Relaxed structures from a DFT study of the reaction O-H* + SiH2(NHtBu)2 → O-SiH2(NHtBu)* + tBuNH2 (first ligand exchange) on hydroxylated α-Al2O3(0001), with 15.3 bridging OH per nm²

They can include metastable forms and reference structures, such as a clean host or a free molecule. Learned potentials proposed many of the starting structures, and made any amorphous part.

A molecule (C8H22N2Si), relaxed in r2SCAN+rVV10:
33
C8H22N2Si
Si -0.812 -1.013 -1.073
H -0.418 -2.396 -1.443
H -1.995 -0.576 -1.865
C -1.786 -1.759 2.785
C -0.733 -1.257 1.795
C 0.299 -2.354 1.549
C -0.033 -0.021 2.371
N -1.404 -0.932 0.531
H -1.331 -2.005 3.746
H -2.543 -0.99 2.96
H -2.284 -2.646 2.393
H 1.069 -2.017 0.851
H 0.791 -2.621 2.486
H -0.174 -3.247 1.137
H 0.442 -0.245 3.329
H -0.752 0.787 2.53
H 0.732 0.332 1.678
H -2.24 -0.383 0.67
C 0.677 1.6 -3.188
C 0.79 1.311 -1.686
C -0.285 2.094 -0.937
C 2.172 1.733 -1.185
N 0.616 -0.126 -1.435
H 1.435 1.04 -3.741
H -0.305 1.298 -3.557
H 0.817 2.662 -3.4
H -1.285 1.819 -1.28
H -0.225 1.91 0.136
H -0.156 3.163 -1.114
H 2.954 1.164 -1.694
H 2.261 1.549 -0.113
H 2.351 2.794 -1.375
H 1.355 -0.669 -1.861

A slab (Al49C8H43N2O84Si), relaxed in r2SCAN+rVV10 with the first 35 atoms held:
187
Lattice="12.5758 0 0 -6.2879 10.891 0 0 0 27.5" pbc="T T F"
Al 0.001 0 6
Al 8.085 1.556 6
Al 3.594 3.112 6
Al -0.897 4.668 6
Al 7.187 6.224 6
Al 2.696 7.78 6
Al -1.796 9.335 6
O 11.002 0.59 6.137
O 1.299 1.069 6.137
O 3.871 1.453 6.137
O 6.511 2.146 6.137
O 9.383 2.625 6.137
O -0.621 3.009 6.137
O 2.019 3.702 6.137
O 4.892 4.181 6.137
O 7.464 4.565 6.137
O -2.472 5.258 6.137
O 0.401 5.737 6.137
O 2.972 6.121 6.137
O 5.612 6.814 6.137
O -4.091 7.293 6.137
O -1.519 7.677 6.137
O 1.121 8.369 6.137
O 3.994 8.848 6.137
O 6.565 9.233 6.137
O -3.37 9.925 6.137
O -0.498 10.404 6.137
O 2.074 10.789 6.137
Al 5.391 1.038 7.002
Al 0.899 2.594 7.002
Al 8.984 4.149 7.002
Al 4.492 5.705 7.002
Al 0.001 7.261 7.002
Al -4.491 8.817 7.002
Al 3.594 10.373 7.002
Al 2.696 0.519 7.28
Al 10.78 2.074 7.281
Al 6.288 3.631 7.281
Al 1.797 5.187 7.28
Al -2.694 6.743 7.28
Al 5.39 8.299 7.281
Al 0.899 9.854 7.281
O 4.275 0.065 8.28
O 6.789 0.559 8.279
O 9.598 0.933 8.28
O -0.216 1.621 8.281
O 2.298 2.115 8.278
O 5.106 2.488 8.278
O 7.868 3.177 8.282
O 10.382 3.671 8.279
O 0.615 4.044 8.277
O 3.377 4.733 8.28
O 5.891 5.227 8.278
O 8.699 5.6 8.279
O -1.116 6.288 8.279
O 1.398 6.782 8.277
O 4.208 7.156 8.28
O 6.97 7.845 8.28
O -3.093 8.339 8.278
O -0.284 8.712 8.277
O 2.48 9.401 8.279
O 4.993 9.894 8.278
O -4.775 10.268 8.279
Al -0.894 4.667 9.146
Al 7.187 6.222 9.148
Al 8.086 1.554 9.153
Al 3.594 3.111 9.15
Al 2.695 7.778 9.153
Al -1.795 9.334 9.15
Al -6.287 10.89 9.151
Al 5.388 1.038 9.611
Al 0.898 2.594 9.611
Al 8.98 4.149 9.611
Al 4.486 5.706 9.612
Al 0 7.262 9.61
Al -4.494 8.82 9.61
Al 3.59 10.372 9.612
O 8.361 0.12 10.466
O 11.186 0.476 10.469
O 1.112 0.964 10.467
O 3.869 1.677 10.463
O 6.695 2.034 10.47
O 9.196 2.519 10.466
O -0.623 3.23 10.46
O 2.2 3.589 10.47
O 4.709 4.076 10.463
O 7.465 4.789 10.468
O -2.293 5.146 10.473
O 0.211 5.627 10.461
O 2.968 6.344 10.464
O 5.797 6.701 10.466
O 8.299 7.191 10.466
O -1.524 7.897 10.461
O 1.308 8.262 10.458
O 3.807 8.744 10.468
O 6.564 9.456 10.464
O -3.187 9.812 10.47
O -0.686 10.298 10.463
Al 2.697 0.519 11.388
Al 10.779 2.07 11.384
Al 6.29 3.629 11.388
Al 1.796 5.187 11.405
Al -2.696 6.743 11.383
Al 5.389 8.298 11.384
Al 0.9 9.85 11.388
Al 12.555 0.021 11.724
Al 8.062 1.572 11.726
Al 3.573 3.131 11.717
Al -0.916 4.678 11.709
Al 7.163 6.244 11.716
Al 2.669 7.792 11.727
Al -1.817 9.359 11.722
O -0.275 8.877 12.548
O 6.934 0.441 12.605
O 9.605 1.099 12.57
O -0.423 1.542 12.629
O 2.448 2.002 12.612
O 5.113 2.658 12.57
O 7.664 3.096 12.632
O -2.041 3.554 12.603
O 0.613 4.216 12.583
O 3.178 4.654 12.612
O 6.047 5.111 12.616
H 3.915 5.287 12.621
O 8.703 5.785 12.589
O -1.3 6.213 12.62
O 1.53 6.669 12.584
H -0.542 6.826 12.579
O 4.219 7.318 12.561
O 6.767 7.765 12.627
O -2.932 8.221 12.619
H 7.513 8.388 12.645
O 2.272 9.312 12.638
O 5.144 9.777 12.612
O -4.768 10.433 12.57
O -2.221 10.878 12.628
H 4.824 0.597 12.654
H 0.329 2.158 12.657
H 8.42 3.706 12.656
H 3.024 9.928 12.659
H 7.296 0.15 13.445
H 2.844 1.716 13.439
H -1.633 3.258 13.421
H 6.461 4.82 13.433
H -2.515 7.959 13.444
H 5.548 9.487 13.434
H 9.77 1.362 13.475
H 5.273 2.928 13.474
H 0.749 4.502 13.489
H 8.79 6.173 13.461
H 1.751 6.485 13.511
H 4.399 7.554 13.47
H -0.088 9.044 13.473
H -4.599 10.696 13.475
H -1.107 5.975 14.598
H 9.643 4.569 14.706
H 2.332 4.087 14.777
H 4.208 5.651 14.762
H 0.193 8.502 15.236
H 2.469 7.47 15.344
H -3.484 6.991 15.449
N -0.92 6.071 15.6
N 1.876 6.677 15.569
C 9.926 4.377 15.743
H -1.903 3.578 15.751
C 2.13 4.246 15.839
C 4.113 5.757 15.844
H 1.055 4.17 16.019
Si 0.282 7.218 15.994
H 4.514 6.728 16.151
H 9.043 4.025 16.281
H 4.72 4.984 16.319
C 2.654 5.618 16.269
H 2.629 3.457 16.408
C -2.075 5.63 16.404
C -3.151 6.723 16.456
H -2.754 7.626 16.925
H 8.548 6.399 17.023
H 0.113 7.567 17.428
H -0.852 4.519 17.801
C -1.64 5.275 17.825
C 2.55 5.762 17.79
H 1.522 5.621 18.132
H 2.878 6.754 18.109
H 3.172 5.014 18.287
H -2.487 4.869 18.381
H -1.269 6.145 18.368

A slab (Al49C8H43N2O84Si), relaxed in r2SCAN+rVV10 with the first 35 atoms held:
187
Lattice="12.5758 0 0 -6.2879 10.891 0 0 0 27.5" pbc="T T F"
Al 0.001 0 6
Al 8.085 1.556 6
Al 3.594 3.112 6
Al -0.897 4.668 6
Al 7.187 6.224 6
Al 2.696 7.78 6
Al -1.796 9.335 6
O 11.002 0.59 6.137
O 1.299 1.069 6.137
O 3.871 1.453 6.137
O 6.511 2.146 6.137
O 9.383 2.625 6.137
O -0.621 3.009 6.137
O 2.019 3.702 6.137
O 4.892 4.181 6.137
O 7.464 4.565 6.137
O -2.472 5.258 6.137
O 0.401 5.737 6.137
O 2.972 6.121 6.137
O 5.612 6.814 6.137
O -4.091 7.293 6.137
O -1.519 7.677 6.137
O 1.121 8.369 6.137
O 3.994 8.848 6.137
O 6.565 9.233 6.137
O -3.37 9.925 6.137
O -0.498 10.404 6.137
O 2.074 10.789 6.137
Al 5.391 1.038 7.002
Al 0.899 2.594 7.002
Al 8.984 4.149 7.002
Al 4.492 5.705 7.002
Al 0.001 7.261 7.002
Al -4.491 8.817 7.002
Al 3.594 10.373 7.002
Al 2.696 0.519 7.281
Al 10.78 2.075 7.281
Al 6.288 3.631 7.281
Al 1.797 5.187 7.281
Al -2.694 6.743 7.28
Al 5.39 8.299 7.281
Al 0.899 9.854 7.281
O 4.275 0.065 8.28
O 6.789 0.559 8.278
O 9.598 0.933 8.28
O -0.216 1.621 8.281
O 2.298 2.115 8.278
O 5.106 2.488 8.279
O 7.869 3.177 8.282
O 10.382 3.671 8.279
O 0.615 4.044 8.277
O 3.377 4.733 8.28
O 5.891 5.227 8.277
O 8.7 5.601 8.279
O -1.115 6.288 8.28
O 1.398 6.782 8.277
O 4.208 7.156 8.279
O 6.97 7.845 8.28
O -3.093 8.339 8.278
O -0.284 8.712 8.277
O 2.48 9.401 8.279
O 4.993 9.894 8.278
O -4.775 10.268 8.279
Al -0.895 4.667 9.147
Al 7.187 6.222 9.148
Al 0.001 -0.001 9.152
Al 8.086 1.554 9.153
Al 3.594 3.111 9.15
Al 2.695 7.779 9.152
Al -1.795 9.334 9.15
Al 5.388 1.038 9.611
Al 0.898 2.594 9.612
Al 8.981 4.148 9.611
Al 4.486 5.706 9.611
Al 0 7.262 9.61
Al -4.494 8.82 9.61
Al 3.59 10.372 9.612
O 8.361 0.12 10.466
O 11.186 0.477 10.469
O 1.113 0.965 10.468
O 3.869 1.677 10.463
O 6.695 2.033 10.469
O 9.196 2.519 10.467
O -0.622 3.231 10.461
O 2.2 3.589 10.47
O 4.709 4.075 10.463
O 7.465 4.789 10.467
O -2.293 5.146 10.473
O 0.211 5.628 10.462
O 2.968 6.344 10.463
O 5.797 6.701 10.466
O 8.298 7.191 10.466
O -1.524 7.897 10.461
O 1.307 8.262 10.458
O 3.807 8.744 10.468
O 6.564 9.456 10.465
O -3.188 9.813 10.47
O -0.686 10.298 10.463
Al 2.697 0.519 11.39
Al 10.78 2.071 11.385
Al 6.291 3.628 11.387
Al 1.796 5.187 11.405
Al -2.697 6.743 11.383
Al 5.389 8.298 11.384
Al 0.899 9.85 11.388
Al 12.554 0.021 11.724
Al 8.062 1.572 11.726
Al 3.574 3.13 11.718
Al -0.915 4.679 11.711
Al 7.163 6.243 11.716
Al 2.669 7.792 11.725
Al -1.818 9.359 11.721
O -0.276 8.877 12.55
O 6.934 0.44 12.605
O 9.605 1.1 12.571
O -0.423 1.542 12.629
O 2.45 2.003 12.616
O 5.115 2.657 12.568
O 7.664 3.096 12.631
O -2.041 3.555 12.605
O 0.614 4.217 12.586
O 3.179 4.654 12.61
O 6.047 5.11 12.615
H 3.917 5.287 12.614
O 8.704 5.784 12.588
O -1.3 6.215 12.62
O 1.532 6.67 12.585
H -0.543 6.83 12.573
O 4.22 7.318 12.557
O 6.764 7.763 12.631
O -2.934 8.221 12.618
O 2.272 9.312 12.638
O 5.143 9.777 12.612
O -4.768 10.435 12.571
O -2.22 10.878 12.627
H 4.824 0.598 12.653
H 0.329 2.158 12.658
H 8.42 3.706 12.658
H 7.512 8.385 12.65
H 3.024 9.928 12.658
H 7.296 0.15 13.446
H 2.847 1.717 13.442
H -1.634 3.258 13.423
H 6.459 4.82 13.433
H -2.518 7.96 13.444
H 5.545 9.487 13.435
H 9.769 1.363 13.476
H 5.279 2.922 13.472
H 0.751 4.511 13.489
H 8.793 6.162 13.463
H 1.769 6.497 13.51
H 4.407 7.541 13.467
H -0.091 9.053 13.473
H -4.603 10.702 13.475
H -1.022 6.062 14.602
H 9.751 4.636 14.735
H 4.278 5.692 14.703
H 2.375 4.174 14.799
H 0.284 8.604 15.222
H 2.554 7.567 15.285
H -3.416 7.046 15.448
N 1.969 6.779 15.544
N -0.828 6.173 15.6
H -1.779 3.67 15.788
C -2.535 4.461 15.773
C 4.208 5.848 15.78
C 2.215 4.354 15.864
H 4.622 6.832 16.029
Si 0.379 7.321 15.98
H 1.148 4.285 16.087
C 2.759 5.732 16.247
H 9.165 4.105 16.32
H 4.826 5.096 16.275
H 2.733 3.573 16.428
C -1.974 5.73 16.416
C -3.064 6.809 16.457
H -2.673 7.729 16.896
H 8.649 6.486 17.045
H 0.221 7.672 17.415
H -0.724 4.663 17.825
C -1.53 5.4 17.841
C 2.696 5.913 17.767
H 1.676 5.792 18.138
H 3.045 6.908 18.054
H 3.322 5.17 18.266
H -2.367 4.98 18.4
H -1.18 6.283 18.374

A slab (Al49C8H43N2O84Si), relaxed in r2SCAN+rVV10 with the first 35 atoms held:
187
Lattice="12.5758 0 0 -6.2879 10.891 0 0 0 27.5" pbc="T T F"
Al 0.001 0 6
Al 8.085 1.556 6
Al 3.594 3.112 6
Al -0.897 4.668 6
Al 7.187 6.224 6
Al 2.696 7.78 6
Al -1.796 9.335 6
O 11.002 0.59 6.137
O 1.299 1.069 6.137
O 3.871 1.453 6.137
O 6.511 2.146 6.137
O 9.383 2.625 6.137
O -0.621 3.009 6.137
O 2.019 3.702 6.137
O 4.892 4.181 6.137
O 7.464 4.565 6.137
O -2.472 5.258 6.137
O 0.401 5.737 6.137
O 2.972 6.121 6.137
O 5.612 6.814 6.137
O -4.091 7.293 6.137
O -1.519 7.677 6.137
O 1.121 8.369 6.137
O 3.994 8.848 6.137
O 6.565 9.233 6.137
O -3.37 9.925 6.137
O -0.498 10.404 6.137
O 2.074 10.789 6.137
Al 5.391 1.038 7.002
Al 0.899 2.594 7.002
Al 8.984 4.149 7.002
Al 4.492 5.705 7.002
Al 0.001 7.261 7.002
Al -4.491 8.817 7.002
Al 3.594 10.373 7.002
Al 2.696 0.519 7.281
Al 10.78 2.075 7.281
Al 6.288 3.631 7.281
Al 1.797 5.187 7.28
Al -2.694 6.743 7.28
Al 5.39 8.298 7.281
Al 0.899 9.854 7.281
O 4.275 0.065 8.281
O 6.789 0.559 8.279
O 9.598 0.934 8.28
O -0.216 1.621 8.281
O 2.298 2.114 8.278
O 5.107 2.488 8.278
O 7.869 3.177 8.282
O 10.382 3.671 8.279
O 0.615 4.043 8.277
O 3.377 4.733 8.28
O 5.891 5.227 8.277
O 8.7 5.601 8.28
O -1.116 6.288 8.279
O 1.398 6.782 8.277
O 4.207 7.157 8.279
O 6.97 7.845 8.28
O -3.093 8.339 8.278
O -0.284 8.712 8.278
O 2.48 9.402 8.279
O 4.992 9.895 8.278
O -4.775 10.268 8.279
Al 3.595 3.111 9.148
Al -0.895 4.667 9.146
Al 7.187 6.223 9.149
Al 8.086 1.554 9.152
Al 2.695 7.779 9.153
Al -1.795 9.333 9.152
Al -6.287 10.89 9.151
Al 5.388 1.037 9.611
Al 0.898 2.594 9.611
Al 8.98 4.15 9.611
Al 4.486 5.707 9.611
Al 0 7.262 9.612
Al -4.494 8.819 9.611
Al 3.59 10.372 9.612
O 8.362 0.121 10.467
O 11.185 0.478 10.469
O 1.112 0.964 10.468
O 3.869 1.676 10.463
O 6.695 2.033 10.469
O 9.197 2.522 10.468
O -0.623 3.23 10.463
O 2.201 3.589 10.467
O 4.709 4.075 10.461
O 7.463 4.789 10.465
O -2.291 5.143 10.474
O 0.211 5.625 10.459
O 2.968 6.345 10.462
O 5.796 6.701 10.467
O 8.298 7.19 10.466
O -1.523 7.896 10.463
O 1.307 8.263 10.459
O 3.806 8.745 10.468
O 6.563 9.457 10.464
O -3.188 9.811 10.471
O -0.686 10.298 10.465
Al 2.697 0.518 11.388
Al 10.779 2.072 11.382
Al 6.289 3.629 11.386
Al 1.797 5.187 11.399
Al -2.695 6.742 11.386
Al 5.388 8.298 11.385
Al 0.9 9.851 11.388
Al 12.554 0.02 11.723
Al 8.063 1.574 11.725
Al 3.574 3.131 11.714
Al -0.912 4.68 11.711
Al 7.163 6.245 11.718
Al 2.668 7.791 11.728
Al -1.819 9.356 11.725
O 6.937 0.443 12.608
O 9.606 1.105 12.571
O -0.42 1.545 12.629
O 2.449 2.003 12.612
O 5.113 2.657 12.569
O 7.663 3.099 12.629
O -2.031 3.557 12.625
H 8.414 3.716 12.642
O 0.619 4.215 12.582
O 3.181 4.656 12.604
O 6.045 5.112 12.615
H 3.919 5.288 12.618
O 8.705 5.778 12.576
O -1.305 6.207 12.625
O 1.526 6.667 12.574
H -0.547 6.821 12.608
O 4.217 7.321 12.563
O 6.763 7.767 12.625
O -2.933 8.217 12.621
H 7.511 8.387 12.646
O -0.274 8.88 12.551
O 2.271 9.313 12.639
O 5.141 9.78 12.613
O -4.769 10.436 12.571
O -2.221 10.878 12.628
H 4.823 0.598 12.653
H 0.338 2.155 12.651
H 3.026 9.924 12.66
H 7.31 0.153 13.443
H 2.845 1.716 13.438
H -1.578 3.223 13.404
H 6.453 4.825 13.436
H -2.525 7.943 13.447
H 5.542 9.491 13.436
H 9.77 1.365 13.477
H 5.272 2.928 13.472
H 0.772 4.491 13.488
H 8.824 6.101 13.469
H 1.705 6.455 13.503
H 4.387 7.57 13.471
H -0.099 9.057 13.475
H -4.601 10.698 13.476
H -1.314 5.472 14.601
H 2.493 3.999 14.681
H 9.218 4.335 14.733
H 4.128 5.792 14.794
H -0.275 8.011 15.2
H -1.287 2.874 15.408
H 2.126 7.323 15.382
N -1.128 5.546 15.601
N 1.643 6.446 15.561
C 2.256 4.074 15.744
C 9.174 4.696 15.763
H 8.775 5.714 15.768
H 1.205 3.825 15.893
C 3.987 5.857 15.874
Si -0.015 6.776 15.992
C 2.553 5.487 16.246
H 4.231 6.87 16.212
H 2.858 3.344 16.292
H 8.482 4.056 16.317
C -1.482 3.24 16.42
C -2.011 4.68 16.402
H 4.692 5.172 16.35
H 10.375 2.566 16.893
H -0.545 3.18 16.977
H -0.183 7.107 17.428
C -2.118 5.175 17.841
C 2.384 5.544 17.767
H -2.506 6.194 17.881
H 1.38 5.232 18.063
H 2.545 6.558 18.141
H 3.096 4.876 18.256
H -1.15 5.159 18.346
H 9.78 4.525 18.397

A slab (Al49C8H43N2O84Si), relaxed in r2SCAN+rVV10 with the first 35 atoms held:
187
Lattice="12.5758 0 0 -6.2879 10.891 0 0 0 27.5" pbc="T T F"
Al 0.001 0 6
Al 8.085 1.556 6
Al 3.594 3.112 6
Al -0.897 4.668 6
Al 7.187 6.224 6
Al 2.696 7.78 6
Al -1.796 9.335 6
O 11.002 0.59 6.137
O 1.299 1.069 6.137
O 3.871 1.453 6.137
O 6.511 2.146 6.137
O 9.383 2.625 6.137
O -0.621 3.009 6.137
O 2.019 3.702 6.137
O 4.892 4.181 6.137
O 7.464 4.565 6.137
O -2.472 5.258 6.137
O 0.401 5.737 6.137
O 2.972 6.121 6.137
O 5.612 6.814 6.137
O -4.091 7.293 6.137
O -1.519 7.677 6.137
O 1.121 8.369 6.137
O 3.994 8.848 6.137
O 6.565 9.233 6.137
O -3.37 9.925 6.137
O -0.498 10.404 6.137
O 2.074 10.788 6.137
Al 5.39 1.038 7.002
Al 0.899 2.594 7.002
Al 8.984 4.149 7.002
Al 4.492 5.705 7.002
Al 0.001 7.261 7.002
Al -4.49 8.817 7.002
Al 3.594 10.373 7.002
Al 2.695 0.519 7.281
Al 10.781 2.075 7.281
Al 6.288 3.633 7.28
Al 1.798 5.187 7.281
Al -2.694 6.742 7.281
Al 5.39 8.299 7.282
Al 0.899 9.853 7.281
O 4.276 0.064 8.281
O 6.787 0.559 8.282
O 9.595 0.932 8.28
O -0.214 1.619 8.281
O 2.301 2.113 8.278
O 5.106 2.487 8.279
O 7.867 3.178 8.28
O 10.383 3.67 8.276
O 0.617 4.043 8.277
O 3.377 4.736 8.277
O 5.891 5.229 8.276
O 8.701 5.601 8.278
O -1.113 6.287 8.28
O 1.399 6.784 8.278
O 4.207 7.159 8.279
O 6.972 7.846 8.281
O -3.092 8.338 8.277
O -0.284 8.713 8.28
O 2.476 9.403 8.284
O 4.991 9.895 8.28
O -4.774 10.268 8.28
Al 8.084 1.559 9.145
Al 3.594 3.116 9.149
Al -1.797 9.332 9.147
Al -0.893 4.662 9.151
Al 7.186 6.223 9.153
Al 2.696 7.777 9.157
Al -6.286 10.888 9.153
Al 5.387 1.039 9.608
Al 0.904 2.591 9.613
Al 8.984 4.154 9.608
Al 4.488 5.713 9.614
Al 0 7.253 9.61
Al -4.497 8.815 9.612
Al 3.588 10.374 9.614
O 8.35 0.128 10.472
O 11.185 0.479 10.469
O 1.118 0.963 10.473
O 3.876 1.661 10.472
O 6.688 2.043 10.475
O 9.2 2.519 10.456
O -0.618 3.225 10.457
O 2.215 3.58 10.462
O 4.708 4.078 10.454
O 7.467 4.798 10.457
O -2.281 5.137 10.465
O 0.219 5.625 10.463
O 2.967 6.347 10.463
O 5.8 6.711 10.464
O 8.303 7.188 10.468
O -1.523 7.89 10.461
O 1.3 8.259 10.467
O 3.799 8.749 10.471
O 6.563 9.459 10.466
O -3.189 9.806 10.471
O -0.693 10.299 10.472
Al 2.701 0.511 11.398
Al 10.785 2.073 11.383
Al 6.294 3.669 11.388
Al 1.804 5.175 11.398
Al -2.691 6.717 11.384
Al 5.386 8.303 11.393
Al 0.889 9.852 11.373
Al 12.558 0.023 11.727
Al 8.075 1.598 11.706
Al 3.596 3.114 11.713
Al -0.895 4.674 11.724
Al 7.171 6.26 11.73
Al 2.664 7.805 11.735
Al -1.836 9.311 11.714
O 6.874 0.507 12.613
O 9.592 1.099 12.572
O -0.42 1.546 12.631
O 2.483 1.991 12.62
H 0.32 2.179 12.643
O 5.139 2.779 12.627
O 7.676 3.113 12.611
O -2.042 3.548 12.594
H 8.422 3.735 12.646
O 0.639 4.212 12.567
O 3.195 4.645 12.606
O 6.026 5.147 12.581
H 3.946 5.264 12.615
O 8.709 5.753 12.565
O -1.311 6.2 12.621
O 1.546 6.667 12.61
H -0.544 6.798 12.634
O 4.211 7.341 12.557
O 6.765 7.778 12.631
O -2.949 8.189 12.611
O -0.278 8.89 12.558
O 2.243 9.347 12.623
O 5.136 9.79 12.606
O -4.765 10.436 12.576
H 4.897 0.387 12.68
H 7.51 8.401 12.657
H 3.002 9.956 12.653
O -2.234 10.813 12.656
H 5.56 1.932 12.809
H -1.66 3.272 13.431
H 6.283 4.808 13.441
H -2.556 7.91 13.441
H 5.501 9.497 13.444
H 7.243 0.221 13.454
H 9.753 1.379 13.472
H 2.866 1.777 13.476
H 0.848 4.391 13.5
H 8.867 6.002 13.476
H 1.891 6.375 13.459
H 4.39 7.483 13.486
H -0.084 9.065 13.478
H -4.604 10.711 13.479
H 4.47 3.476 14.411
H -1.206 4.928 14.676
H 6.293 2.041 14.923
H 3.307 6.088 14.914
H 4.845 1.023 15.066
H 0.273 6.815 15.176
H 1.283 3.387 15.395
N 4.111 3.579 15.356
N 1.365 4.398 15.462
C 5.557 1.638 15.623
H -1.096 3.401 15.6
C -1.069 4.494 15.668
Si 3.036 4.858 15.703
C 0.332 6.477 16.214
H 6.077 1 16.342
H -1.907 4.805 16.297
C 0.255 4.952 16.276
C 4.843 2.775 16.353
H 6.603 4.037 16.367
H 1.262 6.85 16.651
H -0.496 6.919 16.771
H 3.128 1.551 16.851
C 5.892 3.623 17.086
H 3.238 5.259 17.125
C 3.854 2.188 17.362
H 5.42 4.45 17.617
C 0.336 4.472 17.73
H 6.447 3.022 17.811
H 0.286 3.381 17.771
H 3.31 2.977 17.886
H 4.375 1.588 18.112
H 1.267 4.789 18.2
H -0.496 4.87 18.317

A slab (Al49H21O84), relaxed in r2SCAN+rVV10 with the first 35 atoms held:
154
Lattice="12.5758 0 0 -6.2879 10.891 0 0 0 27.5" pbc="T T F"
Al 0.001 0 6
Al 8.085 1.556 6
Al 3.594 3.112 6
Al -0.897 4.668 6
Al 7.187 6.224 6
Al 2.696 7.78 6
Al -1.796 9.335 6
O 11.002 0.59 6.137
O 1.299 1.069 6.137
O 3.871 1.453 6.137
O 6.511 2.146 6.137
O 9.383 2.625 6.137
O -0.621 3.009 6.137
O 2.019 3.702 6.137
O 4.892 4.181 6.137
O 7.464 4.565 6.137
O -2.472 5.258 6.137
O 0.401 5.737 6.137
O 2.972 6.121 6.137
O 5.612 6.814 6.137
O -4.091 7.293 6.137
O -1.519 7.677 6.137
O 1.121 8.369 6.137
O 3.994 8.848 6.137
O 6.565 9.233 6.137
O -3.37 9.925 6.137
O -0.498 10.404 6.137
O 2.074 10.788 6.137
Al 5.39 1.038 7.002
Al 0.899 2.594 7.002
Al 8.984 4.149 7.002
Al 4.492 5.705 7.002
Al 0.001 7.261 7.002
Al -4.49 8.817 7.002
Al 3.594 10.373 7.002
Al 2.695 0.52 7.281
Al 10.781 2.075 7.281
Al 6.287 3.632 7.281
Al 1.799 5.187 7.281
Al -2.694 6.742 7.281
Al 5.39 8.298 7.281
Al 0.899 9.853 7.28
O 4.276 0.064 8.28
O 6.788 0.559 8.28
O 9.595 0.932 8.28
O -0.215 1.62 8.28
O 2.3 2.114 8.279
O 5.105 2.488 8.28
O 7.868 3.178 8.279
O 10.383 3.67 8.276
O 0.617 4.043 8.278
O 3.376 4.735 8.28
O 5.89 5.228 8.277
O 8.701 5.601 8.279
O -1.113 6.287 8.281
O 1.399 6.784 8.278
O 4.208 7.159 8.278
O 6.972 7.845 8.28
O -3.092 8.337 8.277
O -0.284 8.712 8.28
O 2.477 9.403 8.283
O 4.991 9.895 8.279
O -4.774 10.268 8.279
Al 8.083 1.559 9.146
Al -0.893 4.662 9.15
Al -1.797 9.333 9.146
Al 3.595 3.115 9.158
Al 7.187 6.223 9.155
Al 2.697 7.778 9.153
Al -6.286 10.889 9.151
Al 5.387 1.042 9.609
Al 0.904 2.591 9.613
Al 8.982 4.154 9.608
Al 4.49 5.71 9.614
Al 0 7.255 9.61
Al -4.497 8.814 9.611
Al 3.588 10.376 9.612
O 8.352 0.127 10.472
O 11.185 0.479 10.468
O 1.116 0.962 10.469
O 3.875 1.662 10.472
O 6.691 2.041 10.472
O 9.204 2.52 10.456
O -0.617 3.229 10.461
O 2.212 3.579 10.469
O 4.704 4.076 10.46
O 7.465 4.797 10.456
O -2.282 5.139 10.466
O 0.221 5.627 10.466
O 2.97 6.351 10.462
O 5.798 6.71 10.464
O 8.302 7.188 10.468
O -1.523 7.891 10.461
O 1.301 8.26 10.466
O 3.8 8.75 10.47
O 6.562 9.457 10.463
O -3.189 9.806 10.468
O -0.692 10.299 10.47
Al 2.7 0.512 11.39
Al 10.787 2.072 11.384
Al 6.29 3.663 11.394
Al 1.814 5.178 11.384
Al -2.693 6.722 11.386
Al 5.387 8.3 11.389
Al 0.889 9.856 11.373
Al 12.557 0.019 11.722
Al 8.075 1.599 11.706
Al 3.602 3.115 11.739
Al -0.907 4.681 11.721
Al 7.169 6.255 11.732
Al 2.665 7.811 11.727
Al -1.835 9.315 11.713
O 6.883 0.506 12.618
O 9.594 1.099 12.57
O -0.42 1.54 12.627
O 2.477 1.983 12.62
H 0.328 2.16 12.648
O 5.143 2.781 12.633
O 7.68 3.115 12.605
O -2.036 3.55 12.607
H 8.423 3.74 12.64
O 0.634 4.202 12.563
O 3.176 4.651 12.611
O 6.022 5.146 12.578
H 3.942 5.248 12.646
O 8.71 5.754 12.561
O -1.312 6.199 12.627
O 1.548 6.669 12.612
H -0.553 6.805 12.642
O 4.205 7.342 12.569
O 6.763 7.777 12.63
O -2.949 8.193 12.609
O -0.277 8.89 12.555
O 2.247 9.348 12.623
O 5.138 9.786 12.607
H 3.003 9.959 12.648
O -4.766 10.432 12.57
O -2.233 10.821 12.649
H 4.89 0.412 12.659
H 7.51 8.399 12.653
H 5.573 1.959 12.884
H 7.268 0.213 13.449
H -1.644 3.267 13.436
H 6.252 4.781 13.434
H 1.948 6.377 13.435
H -2.56 7.912 13.44
H 5.52 9.501 13.439
H 9.754 1.38 13.471
H 2.874 1.726 13.456
H 0.817 4.437 13.472
H 8.874 5.986 13.474
H 4.393 7.559 13.481
H -0.088 9.068 13.475
H -4.608 10.706 13.473
